Relaxed structures: P21/m Zn3Mo2O9(001) on I41/a CaMoO4(001)

1 cell of Zn3Mo2O9(001) on 2 of CaMoO4(001), with [010] along [110]; the film is strained by +3.9% and −4.6% in the plane and +0.0% along its normal. The learned potential PET-MAD placed the film on the substrate, for up to three pairs of terminations. DFT then relaxed up to 6 Å on each side of the interface, with the rest of the substrate held and the rest of the film rigid, and the same atoms of each slab alone.

The strained slab of P21/m Zn3Mo2O9(001) alone (12 Mo, 54 O and 18 Zn atoms), relaxed in r2SCAN+rVV10:
84
Lattice="5.2092 5.2092 0 -5.2092 5.2092 0 0 0 34.56" pbc="T T F"
O 0.985 4.208 6.725
O 4.33 6.072 6.789
Zn 0.042 2.545 6.896
Zn 2.647 5.152 6.896
O -1.216 6.415 7.826
O -1.318 3.379 8.242
Zn 0.124 5.067 8.206
O 1.812 6.507 8.247
O 1.281 1.838 8.442
O 3.355 3.917 8.443
Zn 5.004 5.397 8.445
O 1.145 9.255 8.476
Mo -2.234 7.431 8.825
Mo 2.335 8.065 8.927
O 0.159 5.018 10.134
O 4.651 5.76 10.313
O -1.903 7.101 10.521
O 2.412 7.992 10.679
Mo 0.303 4.911 11.881
Mo 4.968 5.437 12.014
O 1.585 3.772 12.207
Zn -2.377 7.549 12.338
O -0.55 8.952 12.428
O -3.778 5.884 12.452
Zn -2.602 2.613 12.569
O -1.209 4.321 12.624
O 0.769 6.464 12.599
O 3.87 6.417 12.971
Zn -2.576 5.171 14.108
O -1.777 6.968 14.059
Zn 0.029 7.775 14.106
O 1.835 8.581 14.152
O 1.388 3.914 15.243
O -3.939 6.012 15.59
Zn -2.541 7.733 15.644
O -0.72 9.086 15.613
O -1.376 4.465 15.763
O 0.619 6.595 15.783
Zn -2.776 2.789 15.875
O 3.692 6.577 16.009
Mo 0.298 4.903 16.199
Mo 4.966 5.429 16.333
O -2.473 7.651 17.549
O 2.04 8.365 17.721
O 0.599 4.604 17.911
O -0.094 0.103 18.084
Mo -2.324 7.538 19.3
Mo 2.341 8.064 19.433
O -1.042 6.399 19.626
Zn 0.205 4.967 19.757
O 2.032 6.37 19.847
O -1.196 3.302 19.871
Zn -0.02 0.031 19.988
O 1.373 1.738 20.043
O 3.351 3.882 20.018
O 1.243 9.043 20.39
Zn 0.006 2.588 21.527
O 0.806 4.386 21.478
Zn 2.611 5.192 21.525
O 4.418 5.999 21.571
O -1.239 6.541 22.662
O -1.34 3.43 22.997
O 1.796 6.575 22.953
Zn 0.077 5.16 23.094
O 1.216 1.954 23.201
O 3.243 4.033 23.219
O -4.11 4.141 23.216
Zn 4.925 5.455 23.349
Mo -2.925 2.935 23.629
Mo -2.315 7.547 23.609
O 0.319 4.957 24.983
O 4.587 5.811 25.191
O -1.996 7.202 25.317
O 2.296 8.088 25.384
Mo 0.316 5.025 26.758
Mo 4.793 5.5 26.93
Zn -2.85 7.412 26.979
Zn -2.294 2.977 27.147
O 0.817 6.572 27.318
O -0.844 9.084 27.315
O 1.447 3.789 27.371
O -1.321 4.602 27.389
O -3.919 5.866 27.378
O 3.735 6.635 27.814

The interface (14 Ca, 26 Mo, 110 O and 18 Zn atoms), relaxed in r2SCAN+rVV10:
168
Lattice="5.2092 5.2092 0 -5.2092 5.2092 0 0 0 56" pbc="T T F"
O -0.882 1.164 7.466
O 0.876 4.057 7.465
O -0.882 6.373 7.466
O 0.876 9.266 7.465
Mo -0.004 0.004 8.44
Mo -0.004 5.213 8.44
Ca 2.602 2.605 8.493
Ca 2.602 7.814 8.493
O -1.286 4.317 9.342
O 3.923 4.317 9.342
O -3.926 6.103 9.343
O 1.283 6.103 9.343
O -1.254 1.758 10.279
O 1.255 3.451 10.281
O -1.254 6.967 10.279
O 1.255 8.66 10.281
Mo 0 2.604 11.221
Ca -2.607 5.21 11.216
Ca 2.603 5.21 11.216
Mo 0 7.814 11.221
O 0.802 1.357 12.193
O -0.803 3.852 12.192
O 0.802 6.566 12.193
O -0.803 9.061 12.192
O -3.404 3.867 13.102
O 1.805 3.866 13.102
O -1.805 6.552 13.102
O 3.404 6.552 13.102
Ca 0 0 14.07
Mo -2.605 2.605 14.07
Mo 2.605 2.605 14.07
Ca 0 5.209 14.07
O 1.343 1.805 15.038
O -1.343 3.404 15.038
O 1.343 7.015 15.038
O -1.343 8.613 15.038
O -3.866 4.41 15.928
O 1.343 4.41 15.928
O -1.343 6.008 15.928
O 3.866 6.008 15.928
Ca 0 2.605 16.896
Mo -2.605 5.209 16.896
Mo 2.605 5.209 16.896
Ca 0 7.814 16.896
O -1.805 3.947 17.864
O 3.404 3.947 17.864
O -3.404 6.471 17.864
O 1.805 6.471 17.864
O -0.799 1.262 18.754
O 0.799 3.947 18.754
O -0.799 6.471 18.754
O 0.799 9.156 18.754
Mo 0 0 19.722
Ca -2.605 2.605 19.722
Ca 2.605 2.605 19.722
Mo 0 5.209 19.722
O -1.262 4.41 20.69
O 3.947 4.41 20.69
O -3.947 6.008 20.69
O 1.262 6.008 20.69
O -1.256 1.801 21.573
O 1.242 3.413 21.582
O -1.26 7.016 21.589
O 1.245 8.627 21.587
Mo -0.007 2.6 22.549
Ca 2.605 5.199 22.549
Ca -2.597 5.218 22.563
Mo -0.004 7.818 22.556
O 0.837 1.358 23.493
O -0.832 3.835 23.537
O 0.838 6.572 23.5
O -0.823 9.05 23.545
O -3.427 3.931 24.419
O 1.775 3.925 24.42
O -1.748 6.544 24.437
O 3.461 6.503 24.366
Mo 2.582 2.615 25.335
Mo 2.588 7.784 25.269
Ca -0.029 5.194 25.384
Ca 5.196 5.212 25.37
O 1.341 1.798 26.218
O 1.358 6.976 26.178
O -1.413 3.278 26.365
O -1.473 8.593 26.456
O 0.792 4.663 27.505
O -4.615 4.818 27.541
O -1.781 5.601 27.893
Zn -0.766 3.751 28.181
O 3.223 6 28.239
Zn -0.656 8.72 28.268
Mo -3.43 5.733 28.593
Mo 1.548 5.886 28.65
O 0.755 7.455 28.692
O 1.299 2.141 28.896
O -1.259 3.044 29.817
O -1.596 8.717 29.918
O -3.374 4.886 30.135
O 1.324 5.294 30.299
Mo -0.99 2.663 31.517
Mo -1.46 8.363 31.644
O 0.19 1.389 31.694
Zn -3.621 5.324 31.991
O -1.837 6.656 31.998
Zn 1.365 5.528 32.198
O 2.694 7.287 32.219
O 0.187 8.743 32.154
O -0.413 4.102 32.367
O 2.651 4.143 32.598
O -2.995 4.694 33.686
Zn -1.19 5.501 33.733
Zn 1.415 8.106 33.735
O 0.617 6.307 33.779
O 0.169 1.64 34.87
O -1.938 6.812 35.24
O 0.052 8.947 35.217
Zn -3.76 5.459 35.271
O -0.6 4.321 35.41
O 2.615 7.401 35.39
Zn 1.215 5.725 35.502
O 2.473 4.304 35.637
Mo -0.921 2.629 35.826
Mo -1.462 8.364 35.96
O -3.691 5.377 37.176
O 0.821 6.091 37.349
O -0.62 2.33 37.538
O -1.313 8.248 37.711
Mo -3.543 5.264 38.927
Mo 1.122 5.79 39.06
O -2.26 4.125 39.254
Zn -1.014 2.693 39.384
O 0.813 4.096 39.474
O 2.795 6.237 39.498
O -3.077 6.817 39.645
Zn -1.239 8.175 39.615
O 0.155 9.883 39.67
O 0.024 6.77 40.017
O -0.413 2.112 41.105
Zn 1.392 2.919 41.152
O 3.199 3.725 41.198
Zn 3.997 5.524 41.154
O -2.458 4.267 42.289
O 2.634 6.365 42.636
Zn -1.177 2.877 42.69
O 0.644 4.23 42.659
O -3.227 6.948 42.829
O -0.012 10.028 42.809
Zn -1.412 8.352 42.921
O -0.154 6.931 43.056
Mo -3.548 5.256 43.245
Mo 1.12 5.782 43.379
O -0.976 2.682 44.581
O 3.317 3.593 44.732
O -3.233 4.939 44.945
O 1.248 5.685 45.123
Mo -0.921 2.63 46.335
Mo -1.557 8.469 46.427
O 0.266 1.448 46.811
Zn -3.604 5.305 46.812
O -1.955 6.778 46.811
O 0.133 8.873 46.811
O -0.386 4.186 47.009
O 2.736 7.299 47.013
Zn 1.301 5.616 47.054
O 2.635 4.274 47.425
O -2.9 4.605 48.444
Zn -1.232 5.543 48.355
Zn 1.372 8.146 48.356
O 0.424 6.492 48.511

The strained slab of P21/m Zn3Mo2O9(001) alone (12 Mo, 54 O and 18 Zn atoms), relaxed in r2SCAN+rVV10:
84
Lattice="5.2092 5.2092 0 -5.2092 5.2092 0 0 0 34.56" pbc="T T F"
O -2.323 4.078 6.738
O 0.6 4.159 7.243
O 2.735 6.122 7.182
O -2.959 6.835 7.243
O -0.04 6.941 7.222
O 0.117 10.071 7.178
Zn -1.476 2.536 7.392
Mo -3.383 5.21 7.626
Zn -0.967 8.532 7.565
Mo 1.1 5.703 7.814
O -0.893 2.632 9.169
O 3.404 3.533 9.241
O -3.185 4.89 9.365
O 1.103 5.761 9.588
Mo -0.87 2.573 10.925
Mo -1.49 8.386 10.949
Zn -3.513 5.253 11.208
O 0.32 1.37 11.34
O -1.825 6.684 11.327
O 0.19 8.762 11.361
Zn 1.329 5.562 11.472
O -0.395 4.147 11.6
O 2.756 7.295 11.565
O 2.638 4.175 11.902
O -3.009 4.726 12.99
Zn -1.203 5.533 13.037
Zn 1.401 8.138 13.039
O 0.603 6.339 13.083
O 0.156 1.672 14.174
O -1.952 6.844 14.544
O 0.038 8.979 14.521
Zn -3.773 5.491 14.575
O -0.613 4.353 14.713
O 2.601 7.433 14.694
Zn 1.201 5.757 14.806
O 2.459 4.336 14.94
Mo -0.934 2.661 15.13
Mo -1.475 8.396 15.264
O -3.705 5.409 16.479
O 0.808 6.123 16.652
O -0.633 2.362 16.842
O -1.326 8.28 17.015
Mo -3.556 5.296 18.231
Mo 1.109 5.822 18.363
O -2.274 4.157 18.557
Zn -1.027 2.725 18.688
O 0.8 4.128 18.778
O 2.781 6.269 18.802
O -3.09 6.849 18.949
Zn -1.252 8.208 18.919
O 0.141 9.915 18.974
O 0.011 6.802 19.321
O -0.427 2.144 20.409
Zn 1.379 2.951 20.456
O 3.185 3.757 20.502
Zn 3.983 5.556 20.458
O -2.471 4.299 21.593
O 2.62 6.397 21.939
Zn -1.191 2.909 21.994
O 0.63 4.262 21.963
O -3.24 6.98 22.132
O -0.026 10.06 22.113
Zn -1.426 8.384 22.224
O -0.168 6.963 22.359
Mo -3.561 5.288 22.549
Mo 1.107 5.814 22.683
O -0.989 2.714 23.884
O 3.304 3.625 24.035
O -3.247 4.971 24.249
O 1.235 5.717 24.426
Mo -0.934 2.662 25.639
Mo -1.57 8.501 25.731
O 0.252 1.48 26.115
Zn -3.618 5.338 26.116
O -1.968 6.811 26.115
O 0.119 8.905 26.114
O -0.4 4.218 26.313
O 2.722 7.331 26.317
Zn 1.287 5.648 26.357
O 2.621 4.306 26.729
O -2.914 4.637 27.748
Zn -1.246 5.575 27.658
Zn 1.358 8.178 27.66
O 0.41 6.524 27.815

The interface (14 Ca, 26 Mo, 110 O and 18 Zn atoms), relaxed in r2SCAN+rVV10:
168
Lattice="5.2092 5.2092 0 -5.2092 5.2092 0 0 0 56" pbc="T T F"
O -0.882 1.164 7.259
O 0.876 4.057 7.257
O -0.882 6.373 7.259
O 0.876 9.266 7.257
Mo -0.004 0.004 8.232
Mo -0.004 5.213 8.232
Ca 2.602 2.605 8.285
Ca 2.602 7.814 8.285
O -1.286 4.317 9.135
O 3.923 4.317 9.135
O -3.926 6.103 9.136
O 1.283 6.103 9.136
O -1.254 1.758 10.071
O 1.255 3.451 10.074
O -1.254 6.967 10.071
O 1.255 8.66 10.074
Mo 0 2.604 11.013
Ca -2.607 5.21 11.009
Ca 2.603 5.21 11.009
Mo 0 7.814 11.013
O 0.802 1.357 11.985
O -0.803 3.852 11.985
O 0.802 6.566 11.985
O -0.803 9.061 11.985
O -3.404 3.867 12.894
O 1.805 3.866 12.894
O -1.805 6.552 12.894
O 3.404 6.552 12.894
Ca 0 0 13.862
Mo -2.605 2.605 13.862
Mo 2.605 2.605 13.862
Ca 0 5.209 13.862
O 1.343 1.805 14.83
O -1.343 3.404 14.83
O 1.343 7.015 14.83
O -1.343 8.613 14.83
O -3.866 4.41 15.72
O 1.343 4.41 15.72
O -1.343 6.008 15.72
O 3.866 6.008 15.72
Ca 0 2.605 16.689
Mo -2.605 5.209 16.689
Mo 2.605 5.209 16.689
Ca 0 7.814 16.689
O -1.805 3.947 17.656
O 3.404 3.947 17.656
O -3.404 6.471 17.656
O 1.805 6.471 17.656
O -0.799 1.262 18.547
O 0.799 3.947 18.547
O -0.799 6.471 18.547
O 0.799 9.156 18.547
Mo 0 0 19.515
Ca -2.605 2.605 19.515
Ca 2.605 2.605 19.515
Mo 0 5.209 19.515
O -1.262 4.41 20.483
O 3.947 4.41 20.483
O -3.947 6.008 20.483
O 1.262 6.008 20.483
O -1.258 1.8 21.352
O 1.266 3.397 21.387
O -1.254 7.015 21.391
O 1.269 8.611 21.391
Mo -0.009 2.596 22.33
Ca 2.601 5.196 22.335
Ca -2.609 5.22 22.367
Mo 0.001 7.823 22.353
O 0.807 1.349 23.296
O -0.798 3.876 23.282
O 0.813 6.572 23.332
O -0.803 9.095 23.287
O 3.43 6.513 24.126
O -1.801 6.623 24.241
O 1.813 3.845 24.304
O -3.447 3.91 24.265
Mo -2.574 2.582 25.107
Ca 0.079 5.207 25.14
Ca 5.177 5.233 25.104
Mo -2.603 7.805 25.287
O -1.308 3.401 25.999
O 1.3 1.766 26.2
O 1.491 7.007 26.184
O -1.399 8.73 26.221
O -1.255 6.004 26.809
O 4.082 6.02 27.062
O 1.493 4.128 27.388
Zn 0.201 2.242 27.904
Mo 2.977 4.941 27.995
Mo -1.806 5.22 28.257
O -3.558 5.328 28.322
O -1.248 3.547 28.571
O -1.178 9.2 29.028
O 2.227 6.153 29.1
Zn 0.521 7.13 29.329
O -1.09 6.216 29.553
O -0.021 1.676 29.933
Zn -4.702 5.015 30.029
Zn -1.858 2.461 30.23
O 1.442 8.484 30.249
O 1.97 3.82 31.322
Zn 0.74 2.339 31.63
O -1.125 3.814 31.679
O -3.167 5.889 31.692
O 2.726 6.537 31.877
O -0.47 9.679 31.85
Zn 0.866 8.037 32.006
O -0.362 6.562 32.137
Mo 3.045 4.84 32.263
Mo -1.623 5.366 32.396
O 0.606 2.379 33.612
O 1.303 8.302 33.785
O 2.744 4.541 33.974
O -1.772 5.249 34.148
Mo 0.458 2.266 35.364
Mo 1.002 8.001 35.496
O -0.825 1.127 35.69
Zn 3.138 4.904 35.821
O 1.311 6.307 35.91
O -0.67 8.448 35.934
O -0.008 3.819 36.082
Zn -1.846 5.177 36.052
O -3.24 6.885 36.107
O -3.109 3.772 36.453
O 2.537 4.323 37.542
Zn 0.732 5.13 37.589
O -1.075 5.936 37.635
Zn -1.872 7.735 37.591
O -0.627 1.269 38.725
Zn 3.302 5.088 39.126
O 1.48 6.441 39.095
O -0.51 8.576 39.072
O -3.072 7.029 39.245
O 0.142 3.95 39.265
Zn -1.673 5.354 39.357
O -2.931 3.933 39.492
Mo 0.463 2.258 39.682
Mo 1.004 7.993 39.815
O 3.233 5.006 41.031
O -1.279 5.72 41.204
O 0.162 1.959 41.393
O 0.855 7.876 41.566
Mo 3.085 4.893 42.783
Mo -1.58 5.419 42.915
O 1.802 3.754 43.109
Zn 0.605 2.243 43.185
O -1.247 3.735 43.309
O -3.272 5.804 43.313
O 2.615 6.44 43.506
Zn 0.725 7.894 43.476
O -0.606 9.545 43.521
O -0.517 6.446 43.883
O -0.027 1.756 44.919
Zn -1.834 2.577 45.027
O 1.559 8.581 45.076
Zn -4.326 5.228 45.176
Zn 0.931 2.985 45.972
O 2.377 4.105 46.01
O -0.744 4.101 46.227
O -2.862 6.25 46.23
Zn 0.928 7.887 46.728
O 2.823 6.821 46.827
O -0.156 9.834 46.88
Mo -1.497 5.497 47.129
Mo 3.316 5.094 47.16
O -0.256 6.724 47.545
O -2.154 4.847 48.542
O 2.863 4.668 48.723

The strained slab of P21/m Zn3Mo2O9(001) alone (12 Mo, 54 O and 18 Zn atoms), relaxed in r2SCAN+rVV10:
84
Lattice="5.2092 5.2092 0 -5.2092 5.2092 0 0 0 35.84" pbc="T T F"
O -2.071 4.933 6.617
O 3.69 5.478 7.098
O 1.823 3.589 8.137
Mo -1.81 5.182 8.257
O -0.545 6.436 8.436
Mo 3.057 4.837 8.524
O -1.201 3.632 8.994
O -3.35 5.785 9.008
Zn 0.694 2.479 9.073
O 2.314 6.204 9.442
O -0.769 9.306 9.437
Zn 0.466 7.536 9.473
O -0.081 1.703 10.607
Zn -1.92 2.462 10.561
Zn -4.51 5.084 10.601
O 1.482 8.472 10.73
O 2 3.783 11.77
Zn 0.631 2.463 12.215
O -1.129 3.804 12.183
O -3.165 5.848 12.169
O 2.689 6.522 12.372
O -0.418 6.556 12.437
O -0.477 9.685 12.373
Zn 0.965 7.896 12.47
Mo 3.042 4.828 12.753
Mo -1.626 5.353 12.887
O 0.604 2.366 14.102
O 1.3 8.29 14.275
O 2.741 4.528 14.465
O -1.775 5.237 14.638
Mo 0.455 2.253 15.854
Mo 0.999 7.988 15.986
O -0.827 1.114 16.18
Zn 3.135 4.891 16.311
O 1.308 6.294 16.401
O -0.673 8.436 16.425
Zn -1.848 5.165 16.542
O -0.011 3.807 16.572
O -3.242 6.872 16.597
O -3.111 3.759 16.944
O 2.535 4.311 18.032
Zn 0.729 5.117 18.079
O -1.077 5.923 18.125
Zn -1.875 7.722 18.081
O -0.63 1.256 19.216
Zn 3.299 5.075 19.617
O 1.478 6.428 19.586
O -0.512 8.563 19.563
O -3.075 7.017 19.736
O 0.139 3.937 19.755
Zn -1.675 5.341 19.848
O -2.933 3.92 19.982
Mo 0.46 2.246 20.172
Mo 1.001 7.98 20.306
O 3.231 4.994 21.521
O -1.282 5.707 21.694
O 0.159 1.946 21.884
O 0.852 7.864 22.057
Mo 3.082 4.88 23.273
Mo -1.583 5.406 23.405
O 1.8 3.741 23.599
Zn 0.602 2.231 23.676
O -1.25 3.722 23.799
O -3.274 5.791 23.803
O 2.613 6.428 23.996
Zn 0.723 7.881 23.966
O -0.609 9.532 24.012
O -0.52 6.433 24.373
O -0.029 1.744 25.409
Zn -1.837 2.564 25.517
O 1.556 8.569 25.567
Zn -4.328 5.216 25.666
Zn 0.928 2.973 26.462
O 2.374 4.092 26.501
O -0.747 4.089 26.717
O -2.864 6.237 26.72
Zn 0.925 7.874 27.218
O 2.821 6.808 27.318
O -0.158 9.822 27.37
Mo -1.499 5.485 27.62
Mo 3.313 5.081 27.651
O -0.259 6.712 28.035
O -2.156 4.834 29.033
O 2.861 4.655 29.214
